Relaxed structures from a DFT study of an ordered monolayer of the carboxylic acid C12H22O2 (R-COOH → RCOO* + H*, R = undec-10-enyl, H* on a surface anion) on bare Cu2O(111)

They can include metastable forms, forms that only their symmetry keeps from distorting, and reference structures, such as a clean host or a free molecule. Many lattices were held, and may come from another functional. Learned potentials proposed many of the starting structures, and made any amorphous part.

A slab (36 C, 32 Cu, 66 H and 22 O atoms), relaxed in rev-vdW-DF2 with the first 24 atoms held:
156
Lattice="0 10.3618 0 -5.9824 0 0 0 0 42" pbc="T T F"
O -2.482 1.739 1
O -5.474 6.92 1
Cu -1.04 2.603 1.627
Cu -4.031 7.784 1.627
Cu -2.604 0.077 1.687
Cu -3.858 2.662 1.716
Cu -5.595 5.258 1.687
Cu -0.867 7.843 1.716
O -5.477 3.472 2.111
O -2.486 8.653 2.111
Cu -2.011 4.684 2.224
Cu -5.002 9.865 2.224
O -0.15 0.395 3.472
O -3.141 5.576 3.472
Cu -5.933 3.676 3.914
Cu -2.941 8.857 3.914
Cu -4.649 1.229 4.211
Cu -1.657 1.218 4.158
Cu -4.649 6.399 4.158
Cu -1.658 6.41 4.211
Cu -3.211 3.872 4.253
Cu -0.219 9.053 4.253
O -3.14 2.11 4.836
O -0.149 7.291 4.836
O -0.285 3.851 5.749
O -3.204 8.999 5.759
Cu -0.248 2.133 6.505
Cu -4.787 4.708 6.53
Cu -1.766 4.718 6.492
Cu -4.618 9.859 6.634
Cu -3.346 2.027 6.674
Cu -3.203 7.357 6.665
Cu -0.133 7.37 6.689
Cu -1.76 9.788 6.663
O -0.21 0.363 7.142
O -3.268 5.571 7.215
O -3.51 1.931 8.508
O -0.06 7.468 8.518
Cu -1.995 2.953 8.759
Cu -0.282 5.654 8.753
Cu -4.318 8.327 8.817
Cu -3.002 0.084 8.886
Cu -5.007 2.949 8.922
Cu -1.836 8.245 8.851
Cu -0.437 0.436 8.964
Cu -3.198 5.863 9.044
O -0.556 3.931 9.307
O -0.424 0.404 10.818
H -0.616 3.928 10.758
O -4.55 8.824 10.816
O -3.212 6.062 10.886
O -1.86 7.889 10.87
H -5.372 9.367 10.935
O -2.661 0.331 11.058
H -3.821 9.443 11.1
O -4.447 3.095 11.299
C -1.497 0.377 11.541
C -2.575 7.019 11.458
O -0.503 3.971 11.803
C -5.242 3.597 12.1
C -1.276 0.476 13.039
H -5.103 0.725 13.003
C -2.704 7.124 12.965
H -0.574 7.412 13.204
H -3.03 8.156 13.189
H -1.508 1.53 13.288
H -3.495 6.439 13.307
H -5.63 9.426 13.317
H -2.774 3.949 13.443
C -5.852 0.123 13.549
C -4.931 3.872 13.545
H -1.131 5.767 13.534
H -2.05 10.23 13.537
H -5.073 4.958 13.691
C -1.383 6.83 13.685
H -3.429 2.367 13.87
C -3.561 3.45 14.037
H -5.728 3.398 14.148
C -5.714 0.354 15.06
H -3.559 0.583 15.113
C -1.439 7.158 15.178
H -5.928 1.416 15.284
H -1.695 8.228 15.31
H -5.284 7.397 15.385
H -4.113 9.297 15.445
C -3.437 3.783 15.521
C -4.338 0.002 15.641
H -1.295 4.018 15.606
H -0.507 10.133 15.595
H -3.647 4.861 15.668
H -2.26 6.589 15.656
H -5.872 5.78 15.783
C -0.124 6.855 15.894
H -1.859 2.385 15.988
H -4.231 3.248 16.08
C -2.086 3.457 16.138
C -4.239 0.282 17.145
H -2.092 0.569 17.237
H -4.484 1.346 17.328
C -0.118 7.211 17.38
H -3.962 7.492 17.528
H -0.369 8.282 17.507
C -2.03 3.788 17.626
H -2.611 9.279 17.593
H -5.876 4.092 17.728
H -5.013 10.06 17.679
H -2.288 4.855 17.772
C -2.869 10.342 17.762
H -4.501 5.853 17.905
H -0.918 6.648 17.899
C -4.756 6.921 18.049
H -0.409 2.442 18.096
H -2.812 3.213 18.159
C -0.671 3.506 18.257
C -2.806 0.291 19.261
H -0.666 0.617 19.366
H -3.077 1.352 19.424
C -4.72 7.251 19.54
H -2.586 7.584 19.639
C -0.616 3.82 19.75
H -4.997 8.312 19.691
H -4.471 4.179 19.839
H -1.159 9.332 19.77
H -3.576 10.06 19.792
C -1.44 0.032 19.9
H -0.895 4.878 19.917
H -3.071 5.934 20.041
H -5.491 6.659 20.07
H -4.93 2.508 20.169
C -3.354 6.995 20.177
H -1.381 3.22 20.279
C -5.224 3.557 20.359
C -1.405 0.399 21.391
H -5.205 0.749 21.476
H -1.745 1.449 21.494
C -3.308 7.352 21.668
H -1.14 7.772 21.727
H -3.662 8.396 21.78
C -5.163 3.84 21.866
H -3.003 4.297 21.948
C -0.048 0.262 22.014
H -5.52 4.875 22.034
H -2.138 10.155 21.953
H -4.021 6.727 22.236
C -1.934 7.228 22.256
H -5.866 3.179 22.405
C -3.782 3.684 22.423
C -5.762 9.985 23.156
C -3.438 2.869 23.424
C -1.617 6.536 23.354
H -4.748 9.943 23.562
H -0.592 6.507 23.734
H -0.563 9.479 23.727
H -2.407 2.805 23.781
H -4.178 2.239 23.924
H -2.369 5.976 23.917

A slab (36 C, 32 Cu, 66 H and 22 O atoms), relaxed in rev-vdW-DF2 with the first 24 atoms held:
156
Lattice="0 10.3618 0 -5.9824 0 0 0 0 42" pbc="T T F"
O -2.482 1.739 1
O -5.474 6.92 1
Cu -1.04 2.603 1.627
Cu -4.031 7.784 1.627
Cu -2.604 0.077 1.687
Cu -3.858 2.662 1.716
Cu -5.595 5.258 1.687
Cu -0.867 7.843 1.716
O -5.477 3.472 2.111
O -2.486 8.653 2.111
Cu -2.011 4.684 2.224
Cu -5.002 9.865 2.224
O -0.15 0.395 3.472
O -3.141 5.576 3.472
Cu -5.933 3.676 3.914
Cu -2.941 8.857 3.914
Cu -4.649 1.229 4.211
Cu -1.657 1.218 4.158
Cu -4.649 6.399 4.158
Cu -1.658 6.41 4.211
Cu -3.211 3.872 4.253
Cu -0.219 9.053 4.253
O -3.14 2.11 4.836
O -0.149 7.291 4.836
O -0.228 3.804 5.792
O -3.24 9.036 5.783
Cu -4.722 4.679 6.549
Cu -1.705 4.691 6.542
Cu -3.232 7.311 6.548
Cu -0.223 2.114 6.629
Cu -4.726 9.878 6.589
Cu -1.738 9.881 6.565
Cu -3.162 2.148 6.661
Cu -0.186 7.226 6.664
O -3.211 5.56 7.252
O -0.241 0.374 7.356
O -3.212 2.219 8.491
O -0.26 7.188 8.488
Cu -3.201 0.405 8.823
Cu -4.79 3.154 8.785
Cu -1.824 8.113 8.784
Cu -1.655 2.982 9.07
Cu -3.27 5.686 9.122
Cu -4.739 8.087 9.145
Cu -0.392 0.115 9.222
Cu -0.242 5.49 9.176
O -3.211 9.081 9.593
O -0.207 3.78 9.918
H -2.814 9.152 10.567
H -5.87 3.551 10.846
O -3.287 5.715 10.992
O -0.225 10.348 11.127
O -5.035 7.147 11.218
H -4.829 0.741 11.378
O -3.874 1.112 11.45
C -4.178 6.356 11.693
H -1.711 2.242 11.805
O -2.042 9.148 11.77
C -3.845 2.358 11.905
O -4.87 3.052 12.038
C -0.921 9.659 11.998
H -2.388 3.89 12.094
C -2.485 2.819 12.337
C -4.151 6.076 13.187
H -4.204 4.983 13.321
H -2.002 6.255 13.387
H -0.255 8.313 13.426
C -0.39 9.41 13.397
H -4.233 9.802 13.354
H -5.064 6.508 13.631
H -0.191 2.82 13.847
H -2.884 7.733 13.768
H -5.218 0.825 13.884
C -2.339 2.589 13.854
C -2.909 6.636 13.893
C -5.121 10.087 13.946
H -2.365 1.502 14.056
H -1.245 9.611 14.068
H -1.064 4.285 14.278
H -3.214 3.025 14.372
C -1.056 3.188 14.422
C -2.872 6.275 15.38
C -4.93 9.675 15.411
H -2.882 5.174 15.497
H -4.846 8.572 15.467
H -0.734 6.529 15.579
H -2.803 10.047 15.553
C -0.87 2.857 15.9
H -4.709 3.142 15.938
H -3.797 6.634 15.873
H -0.835 1.757 16.026
H -1.673 7.959 16.02
H -5.846 9.931 15.98
H -3.809 1.048 16.064
C -1.656 6.855 16.102
C -3.727 10.306 16.107
H -5.63 4.573 16.405
H -1.757 3.195 16.472
C -5.597 3.472 16.512
C -1.56 6.462 17.577
H -3.509 8.765 17.614
C -3.576 9.869 17.565
H -1.549 5.359 17.666
H -5.4 6.716 17.72
H -1.444 10.207 17.71
C -5.418 3.1 17.982
H -5.376 1.997 18.077
H -3.279 3.384 18.063
H -2.471 6.797 18.11
H -4.495 10.139 18.123
H -2.427 1.229 18.199
H -0.343 8.147 18.181
C -2.363 0.125 18.263
C -0.325 7.043 18.267
H -0.334 3.416 18.547
H -4.207 4.81 18.533
C -4.176 3.708 18.627
C -0.19 6.655 19.74
C -2.218 10.075 19.728
H -0.189 5.552 19.834
H -4.017 6.849 19.85
H -2.173 8.972 19.801
H -0.071 10.338 19.898
H -1.873 3.501 20.041
C -4.01 3.314 20.093
H -4.04 2.209 20.177
H -4.9 8.327 20.244
H -3.128 0.016 20.284
H -1.011 1.424 20.27
H -1.079 7.004 20.302
C -0.991 0.326 20.405
C -4.911 7.228 20.382
H -4.872 3.683 20.684
C -2.702 3.82 20.705
H -2.671 4.926 20.707
C -0.903 0.017 21.905
C -4.78 6.923 21.879
C -2.445 3.292 22.09
H -4.745 5.832 22.057
H -3.37 8.6 22.137
H -0.803 9.291 22.073
H -5.677 1.814 22.323
H -2.962 2.358 22.348
H -1.866 0.312 22.369
H -5.698 7.286 22.384
C -3.582 7.586 22.497
C -5.774 0.755 22.595
H -1.088 4.775 22.773
C -1.624 3.845 22.987
C -2.806 7.06 23.448
C -4.951 0.243 23.514
H -2.987 6.058 23.844
H -5.013 9.561 23.831
H -1.967 7.618 23.871
H -4.186 0.855 23.999
H -1.453 3.389 23.964

A slab (36 C, 32 Cu, 66 H and 22 O atoms), relaxed in rev-vdW-DF2 with the first 24 atoms held:
156
Lattice="0 10.3618 0 -5.9824 0 0 0 0 42" pbc="T T F"
O -2.482 1.739 1
O -5.474 6.92 1
Cu -1.04 2.603 1.627
Cu -4.031 7.784 1.627
Cu -2.604 0.077 1.687
Cu -3.858 2.662 1.716
Cu -5.595 5.258 1.687
Cu -0.867 7.843 1.716
O -5.477 3.472 2.111
O -2.486 8.653 2.111
Cu -2.011 4.684 2.224
Cu -5.002 9.865 2.224
O -0.15 0.395 3.472
O -3.141 5.576 3.472
Cu -5.933 3.676 3.914
Cu -2.941 8.857 3.914
Cu -4.649 1.229 4.211
Cu -1.657 1.218 4.158
Cu -4.649 6.399 4.158
Cu -1.658 6.41 4.211
Cu -3.211 3.872 4.253
Cu -0.219 9.053 4.253
O -3.14 2.11 4.836
O -0.149 7.291 4.836
O -0.217 3.824 5.789
O -3.235 9.012 5.786
Cu -1.705 4.695 6.545
Cu -0.224 2.112 6.577
Cu -4.718 4.682 6.57
Cu -3.23 7.314 6.589
Cu -4.714 9.869 6.571
Cu -1.751 9.863 6.556
Cu -3.201 2.045 6.664
Cu -0.223 7.314 6.664
O -0.252 0.363 7.277
O -3.213 5.566 7.274
O -3.241 2.022 8.489
O -0.261 7.352 8.498
Cu -1.673 2.931 8.838
Cu -0.268 5.54 8.867
Cu -4.671 8.273 8.856
Cu -0.244 0.424 9.144
Cu -4.746 2.931 9.101
Cu -3.067 5.393 9.131
Cu -1.807 8.135 9.102
Cu -3.283 0.334 9.275
O -0.275 3.866 9.694
O -3.263 8.928 9.95
H -0.682 3.966 10.65
H -3.55 8.705 10.885
O -0.252 0.464 11.014
O -3.264 5.279 11.004
O -4.202 1.46 11.114
H -4.652 5.961 11.385
O -5.605 6.277 11.606
C -5.217 0.949 11.663
O -1.583 3.993 11.833
C -2.738 4.465 11.895
H -1.774 7.347 12.101
C -5.622 7.524 12.068
O -4.598 8.226 12.14
H -1.125 9.025 12.176
C -0.991 7.99 12.537
H -4.654 3.939 12.653
C -3.639 4.106 13.054
C -5.291 0.86 13.174
H -1.447 1.158 13.323
H -5.307 10.149 13.432
H -0.512 2.635 13.499
H -3.276 3.153 13.464
H -4.357 1.275 13.584
H -3.88 6.163 13.746
C -0.524 1.568 13.777
C -1.088 7.96 14.077
H -3.241 8.206 14.118
C -3.71 5.159 14.172
H -2.342 9.71 14.266
H -1.065 6.91 14.424
H -0.197 8.453 14.508
H -5.79 4.793 14.587
C -2.351 8.653 14.593
H -2.74 5.202 14.703
C -4.835 4.816 15.15
C -0.572 1.432 15.296
H -2.691 1.822 15.455
H -4.683 3.789 15.532
H -0.621 0.363 15.579
H -1.675 3.256 15.648
H -5.609 1.811 15.733
C -1.748 2.183 15.914
H -5.061 6.811 15.958
C -2.488 8.584 16.113
H -4.628 8.916 16.165
H -3.67 0.023 16.344
C -4.966 5.775 16.33
H -2.53 7.524 16.431
H -1.106 5.473 16.62
H -1.579 9.005 16.588
C -3.717 9.322 16.647
H -4.038 5.749 16.934
C -0.179 5.447 17.227
C -1.844 2.042 17.431
H -3.966 2.44 17.536
H -0.083 4.407 17.592
H -1.911 0.972 17.699
H -2.95 3.868 17.764
H -0.908 2.409 17.896
C -3.034 2.795 18.021
H -0.419 7.429 18.056
C -3.864 9.225 18.164
H -0.014 9.578 18.231
H -5.024 0.673 18.433
C -0.332 6.388 18.42
H -3.921 8.159 18.458
H -2.947 9.62 18.645
H -2.46 6.1 18.701
C -5.08 9.967 18.716
H -5.394 6.353 19.035
C -1.533 6.06 19.306
C -3.17 2.647 19.535
H -5.291 3.057 19.594
H -1.443 5.017 19.665
H -3.251 1.577 19.8
H -4.273 4.481 19.839
H -2.243 3.006 20.025
C -4.367 3.409 20.096
H -1.792 8.035 20.137
C -5.224 9.838 20.232
H -1.374 10.124 20.226
C -1.668 7 20.503
H -5.25 8.766 20.504
H -0.479 1.242 20.577
H -4.33 10.255 20.733
C -0.5 0.157 20.785
H -3.772 6.609 20.827
H -0.732 6.981 21.092
C -2.842 6.649 21.43
C -4.54 3.266 21.615
H -0.69 3.838 21.605
H -2.695 5.637 21.848
H -4.665 2.194 21.863
H -3.624 3.597 22.137
C -5.721 4.04 22.118
H -3.225 8.673 22.229
C -0.704 10.271 22.251
C -3.016 7.641 22.539
H -0.545 9.237 22.584
H -1.246 1.869 22.876
C -5.7 4.944 23.1
C -1.074 0.825 23.15
H -0.616 5.485 23.406
H -4.778 5.187 23.634
C -2.908 7.376 23.844
H -1.218 0.564 24.201
H -2.693 6.367 24.209
H -3.031 8.156 24.597

A slab (32 Cu and 16 O atoms), relaxed in rev-vdW-DF2 with the first 24 atoms held:
48
Lattice="0 10.3618 0 -5.9824 0 0 0 0 42" pbc="T T F"
O -2.482 1.739 1
O -5.474 6.92 1
Cu -1.04 2.603 1.627
Cu -4.031 7.784 1.627
Cu -2.604 0.077 1.687
Cu -3.858 2.662 1.716
Cu -5.595 5.258 1.687
Cu -0.867 7.843 1.716
O -5.477 3.472 2.111
O -2.486 8.653 2.111
Cu -2.011 4.684 2.224
Cu -5.002 9.865 2.224
O -0.15 0.395 3.472
O -3.141 5.576 3.472
Cu -5.933 3.676 3.914
Cu -2.941 8.857 3.914
Cu -4.649 1.229 4.211
Cu -1.657 1.218 4.158
Cu -4.649 6.399 4.158
Cu -1.658 6.41 4.211
Cu -3.211 3.872 4.253
Cu -0.219 9.053 4.253
O -3.14 2.11 4.836
O -0.149 7.291 4.836
O -0.205 3.878 5.762
O -3.187 9.033 5.767
Cu -0.203 2.11 6.37
Cu -1.737 4.756 6.381
Cu -4.7 9.88 6.447
Cu -4.678 4.71 6.49
Cu -3.168 7.322 6.522
Cu -1.703 9.9 6.51
Cu -2.933 2.2 6.705
Cu -0.079 7.322 6.692
O -0.195 0.406 7.166
O -3.208 5.591 7.219
Cu -5.133 1.246 8.522
O -2.461 2.37 8.54
O -5.945 7.399 8.554
Cu -2.133 5.496 8.8
Cu -1.58 8.236 8.936
Cu -4.421 8.398 8.93
Cu -2.779 0.581 8.969
Cu -0.895 3.222 9.115
Cu -3.966 3.262 9.174
Cu -5.723 5.671 9.171
O -2.955 9.245 9.58
O -5.435 4.035 9.909

A slab (12 C, 16 Cu, 22 H and 10 O atoms), relaxed in rev-vdW-DF2 with the first 12 atoms held:
60
Lattice="2.9912 -5.1809 0 2.9912 5.1809 0 0 0 42" pbc="T T F"
O 3.5 1.739 1
Cu 1.951 -2.578 1.627
Cu 3.378 0.077 1.687
Cu 2.124 2.662 1.716
O 3.496 -1.709 2.111
Cu 0.98 -0.497 2.224
O 2.842 -4.786 3.472
Cu 3.041 -1.505 3.914
Cu 1.334 1.229 4.211
Cu 4.325 1.218 4.158
Cu 2.772 3.872 4.253
O 2.842 2.11 4.836
O 2.766 -1.353 5.781
Cu 1.292 -0.484 6.545
Cu 4.263 -0.492 6.525
Cu 2.784 -3.06 6.561
Cu 2.83 2.106 6.673
O 2.775 -4.803 7.251
O 2.8 2.115 8.513
Cu 4.21 -2.192 8.9
Cu 2.766 0.313 8.917
Cu 1.331 -2.188 9.093
Cu 5.553 0.254 9.101
O 2.814 -1.332 9.786
H 3.295 -1.087 10.874
O 5.575 0.263 10.957
O 3.82 -0.831 11.935
C 4.93 -0.181 11.961
H 1.323 -1.126 12.707
H 3.069 -4.151 13.288
C 5.573 0.041 13.305
C 0.654 -1.04 13.581
H 3.148 3.16 13.709
H 4.804 0.033 14.093
H 3.179 -1.927 14.284
H 1.999 0.266 14.643
C 1.487 -0.701 14.817
C 2.528 -1.764 15.164
H 2.019 -2.729 15.359
H 0.818 -0.541 15.686
H 2.114 2.593 15.851
H 3.874 -0.413 16.188
C 3.382 -1.388 16.375
C 4.444 -2.43 16.725
H 3.952 -3.406 16.907
H 2.725 -1.223 17.252
H 4.011 1.908 17.428
H 2.8 4.101 17.75
C 2.298 3.132 17.941
C 3.348 2.08 18.298
H 2.853 1.111 18.5
H 4.629 -1.876 18.813
H 3.013 -3.881 18.994
H 1.665 -1.721 19.323
C 4.2 2.467 19.516
C 2.291 -3.711 19.805
H 3.551 2.584 20.402
C 5.41 0.776 20.939
H 0.232 0.052 21.08
H 4.713 0.911 21.771

A slab (12 C, 16 Cu, 22 H and 10 O atoms), relaxed in rev-vdW-DF2 with the first 12 atoms held:
60
Lattice="2.9912 -5.1809 0 2.9912 5.1809 0 0 0 42" pbc="T T F"
O 3.5 1.739 1
Cu 1.951 -2.578 1.627
Cu 3.378 0.077 1.687
Cu 2.124 2.662 1.716
O 3.496 -1.709 2.111
Cu 0.98 -0.497 2.224
O 2.842 -4.786 3.472
Cu 3.041 -1.505 3.914
Cu 1.334 1.229 4.211
Cu 4.325 1.218 4.158
Cu 2.772 3.872 4.253
O 2.842 2.11 4.836
O 2.777 -1.34 5.778
Cu 2.795 -3.057 6.534
Cu 1.297 -0.48 6.532
Cu 4.271 -0.494 6.544
Cu 2.838 2.081 6.674
O 2.785 -4.798 7.243
O 2.836 2.094 8.515
Cu 4.266 -2.141 8.851
Cu 1.385 -2.171 8.965
Cu 2.827 -4.544 9.092
Cu 2.853 0.33 9.077
O 2.841 -1.375 9.783
O 3.018 -4.54 10.949
H 3.05 -1.954 10.928
C 3.375 -3.782 11.896
O 3.327 -2.486 11.901
H 0.886 -1.283 12.435
H 2.068 0.871 13.019
C 0.969 0.762 13.129
C 0.618 -0.709 13.339
H 5.506 -0.819 13.46
H 3.689 -3.803 14.003
H 4.184 1.817 14.002
H 2.441 -1.211 14.374
C 1.351 -1.277 14.553
C 3.974 2.459 14.88
H 2.882 2.387 15.056
H 1.145 -0.644 15.439
H 4.568 -0.175 15.584
H 2.819 -3.178 15.934
C 4.718 1.922 16.102
C 4.366 0.478 16.456
H 3.276 0.401 16.639
H 1.515 -2.607 16.972
H 1.957 3.033 17.165
H 0.233 0.014 17.481
C 5.126 -0.05 17.672
C 4.757 -1.488 18.033
H 3.67 -1.555 18.233
H 4.938 0.608 18.543
H 2.416 1.008 18.769
H 3.617 3.256 19.056
C 2.53 3.162 19.255
C 2.202 1.734 19.566
H 2.313 3.796 20.133
C 1.655 1.301 20.705
H 1.423 0.247 20.868
H 1.425 1.992 21.521

A slab (12 C, 16 Cu, 22 H and 10 O atoms), relaxed in rev-vdW-DF2 with the first 12 atoms held:
60
Lattice="2.9912 -5.1809 0 2.9912 5.1809 0 0 0 42" pbc="T T F"
O 3.5 1.739 1
Cu 1.951 -2.578 1.627
Cu 3.378 0.077 1.687
Cu 2.124 2.662 1.716
O 3.496 -1.709 2.111
Cu 0.98 -0.497 2.224
O 2.842 -4.786 3.472
Cu 3.041 -1.505 3.914
Cu 1.334 1.229 4.211
Cu 4.325 1.218 4.158
Cu 2.772 3.872 4.253
O 2.842 2.11 4.836
O 2.768 -1.354 5.784
Cu 1.28 -0.484 6.529
Cu 2.771 -3.061 6.566
Cu 4.254 -0.494 6.553
Cu 2.776 2.113 6.672
O 5.758 0.377 7.264
O 2.741 2.119 8.511
Cu 1.322 -2.193 8.938
Cu 2.78 0.312 8.894
Cu 2.968 -4.917 9.119
Cu 4.22 -2.182 9.105
O 2.731 -1.325 9.79
H 2.329 -1.019 10.832
O 2.953 -4.869 10.975
O 1.825 -0.608 11.926
C 0.714 0.021 11.967
C 3.212 -4.663 13.314
H 3.342 -3.563 13.29
H 5.111 0.353 13.344
H 3.769 3.025 13.885
H 2.015 0.001 14.39
C 0.923 -0.088 14.525
C 3.552 3.63 14.786
H 2.46 3.548 14.964
H 0.666 0.511 15.418
H 4.043 0.962 15.498
H 2.407 -2.103 15.766
C 1.32 -2.125 15.984
C 3.899 1.635 16.366
H 2.813 1.614 16.587
H 1.175 -1.459 16.858
H 4.42 -1.01 17.066
H 2.764 -4.056 17.362
C 4.667 1.085 17.569
C 4.27 -0.344 17.938
H 3.182 -0.37 18.149
H 4.501 1.743 18.444
H 1.484 2.195 18.812
H 3.109 4.156 18.889
C 5.029 -0.902 19.143
C 4.456 -2.24 19.629
H 3.384 -2.082 19.874
H 4.993 -0.169 19.971
H 2.372 0.376 20.207
C 2.162 2.39 20.835
C 2.549 1.121 20.989
H 2.349 3.107 21.647
H 3.038 0.774 21.902

A slab (16 Cu and 8 O atoms), relaxed in rev-vdW-DF2 with the first 12 atoms held:
24
Lattice="2.9912 -5.1809 0 2.9912 5.1809 0 0 0 42" pbc="T T F"
O 3.5 1.739 1
Cu 1.951 -2.578 1.627
Cu 3.378 0.077 1.687
Cu 2.124 2.662 1.716
O 3.496 -1.709 2.111
Cu 0.98 -0.497 2.224
O 2.842 -4.786 3.472
Cu 3.041 -1.505 3.914
Cu 1.334 1.229 4.211
Cu 4.325 1.218 4.158
Cu 2.772 3.872 4.253
O 2.842 2.11 4.836
O 2.811 -1.319 5.766
Cu 2.796 -3.081 6.396
Cu 1.32 -0.435 6.446
Cu 4.301 -0.458 6.497
Cu 3.009 2.234 6.698
O 2.812 -4.791 7.19
O 3.353 2.477 8.537
Cu 0.784 1.239 8.601
Cu 1.969 -1.886 9.028
Cu 3.239 0.692 9.048
Cu 4.806 -1.833 9.107
O 3.357 -0.972 9.777
